Relaxed surfaces of Mn9Pd10Ge8 (R3m)

Miller indices refer to the conventional cell with roughly a = 12.2 Å, c = 9.5 Å. A slab's termination, or an adsorbate's site, needn't be the most stable one. Unless it was free, the lattice is the bulk crystal's, which may come from another functional.

A (10-11) slab (16 Ge, 18 Mn and 20 Pd atoms, net moment 69.7 μB), relaxed in RPBE with the first 27 atoms held:
54
Lattice="7.8675 0 0 -2.0895 7.585 0 0 0 27.1305" pbc="T T F"
Ge 6.502 4.943 5.934
Ge 3.038 7.582 5.934
Mn 4.991 2.617 6.288
Mn 1.197 5.507 6.288
Pd 4.049 5.315 6.522
Mn 5.714 7.501 6.483
Pd 2.793 0.743 6.719
Pd -0.026 2.89 6.719
Ge 2.526 3.316 7.026
Ge 6.393 1.436 8.206
Ge -0.313 6.545 8.206
Mn 6.108 4.18 8.586
Mn 2.408 6.999 8.586
Mn 1.207 1.585 8.875
Pd 4.042 2.122 8.913
Pd 0.972 4.461 8.913
Pd 3.646 4.786 9.305
Pd 5.323 6.987 9.287
Ge 3.034 0.576 10.641
Ge -0.251 3.078 10.641
Mn 5.742 1.134 10.883
Mn -0.432 5.837 10.883
Mn 2.458 3.227 11.142
Pd 5.346 3.907 11.401
Pd 2.347 6.191 11.401
Pd 0.685 0.899 11.662
Ge 4.856 6.375 11.669
Ge 4.373 2.17 12.998
Ge 0.93 4.792 12.998
Mn 7.015 2.762 13.306
Mn 0.8 7.496 13.306
Mn 3.649 4.79 13.554
Pd 5.811 0.124 13.653
Pd 1.978 2.597 13.678
Pd -1.424 5.636 13.653
Ge 0.472 0.62 14.364
Ge 5.478 3.833 15.249
Ge 2.241 6.299 15.249
Mn 4.05 1.423 15.693
Mn 0.296 4.282 15.693
Mn 4.914 6.45 16.017
Pd 6.682 1.722 16.066
Pd -0.115 6.899 16.066
Pd 1.535 2.015 16.283
Pd 3.24 4.253 16.395
Mn 5.487 3.309 17.964
Mn 1.732 6.169 17.964
Mn 0.441 0.579 18.15
Ge 5.619 0.589 18.155
Ge -0.925 5.574 18.155
Pd 3.294 1.493 18.293
Pd 0.564 3.572 18.293
Pd 4.468 5.866 18.583
Ge 2.955 3.879 18.984

A (10-11) slab with O added as an adsorbate (16 Ge, 18 Mn, 1 O and 20 Pd atoms, net moment 69 μB), relaxed in RPBE with the first 27 atoms held:
55
Lattice="7.8675 0 0 -2.0895 7.585 0 0 0 27.1305" pbc="T T F"
Ge 2.938 3.857 5.664
Pd 4.451 5.842 6.07
Pd 3.297 1.469 6.332
Pd 0.541 3.569 6.332
Mn 0.417 0.548 6.47
Ge 5.611 0.567 6.495
Ge -0.943 5.56 6.495
Mn 5.475 3.288 6.681
Mn 1.716 6.151 6.681
Pd 1.516 1.99 8.305
Pd 3.228 4.238 8.257
Pd 6.672 1.701 8.585
Mn 4.908 6.443 8.639
Pd -0.132 6.884 8.585
Mn 4.031 1.423 8.951
Mn 0.302 4.264 8.951
Ge 5.48 3.823 9.388
Ge 2.23 6.299 9.388
Ge 0.465 0.611 10.303
Pd 1.971 2.588 10.88
Pd 5.778 0.134 10.998
Pd -1.405 5.606 10.998
Mn 3.652 4.795 11.06
Mn 7.003 2.758 11.343
Mn 0.799 7.483 11.343
Ge 4.349 2.178 11.669
Ge 0.945 4.771 11.669
Ge 4.858 6.386 12.935
Pd 0.682 0.91 12.975
Pd 5.322 3.921 13.243
Pd 2.357 6.17 13.26
Mn 2.489 3.261 13.521
Mn -0.443 5.85 13.738
Mn 5.741 1.15 13.752
Ge 3.048 0.605 13.949
Ge -0.263 3.093 13.973
Pd 5.282 7.011 15.333
Pd 3.674 4.773 15.36
Mn 1.194 1.593 15.728
Pd 0.979 4.462 15.689
Pd 4.028 2.097 15.756
Mn 2.405 6.983 16.025
Mn 6.139 4.204 16.178
Ge -0.303 6.57 16.341
Ge 6.358 1.456 16.451
Ge 2.555 3.311 17.578
Pd 2.751 0.722 17.906
Pd 0.056 2.826 17.894
Pd 4.07 5.314 18.071
Mn 5.715 7.454 18.114
Mn 1.151 5.487 18.302
Mn 5.002 2.584 18.495
Ge 2.988 7.515 18.694
Ge 6.485 4.854 18.946
O 5.811 3.423 19.923
